Relaxed structures from a DFT study of gaseous As(NMe2); name: (dimethylamido)arsenic

They can include metastable forms and fragments. An ion may have rearranged or come apart. Learned potentials proposed many of the starting structures.

The neutral form of As(NMe2) (1 As, 2 C, 6 H and 1 N atoms, triplet), relaxed in ωB97X-D3(BJ):
10
pbc="F F F"
As 2.022 0.865 -0.844
C -0.771 0.347 -0.904
N 0.503 0.034 -0.29
C 0.413 -0.515 1.047
H -0.618 0.716 -1.92
H -1.321 1.113 -0.338
H -1.396 -0.552 -0.958
H -0.185 -1.435 1.038
H 1.408 -0.761 1.42
H -0.055 0.19 1.749

The cation of As(NMe2) (1 As, 2 C, 6 H and 1 N atoms, charge +1, doublet), relaxed in ωB97X-D3(BJ):
10
pbc="F F F"
As 1.988 0.586 -1.008
C -0.805 0.372 -0.892
N 0.504 0.149 -0.255
C 0.444 -0.479 1.076
H -0.678 0.836 -1.87
H -1.401 1.022 -0.249
H -1.309 -0.59 -1.003
H -0.049 -1.449 0.983
H 1.447 -0.611 1.479
H -0.14 0.163 1.739

The anion of As(NMe2) (1 As, 2 C, 6 H and 1 N atoms, charge -1, doublet), relaxed in ωB97X-D3(BJ):
10
pbc="F F F"
As -1.486 1.83 0.487
C 0.979 0.614 -0.364
N -0.238 0.426 0.384
C -0.704 -0.935 0.315
H 1.771 -0.069 -0.01
H 1.322 1.643 -0.251
H 0.847 0.421 -1.448
H -1.597 -1.047 0.929
H -0.963 -1.246 -0.718
H 0.069 -1.637 0.676
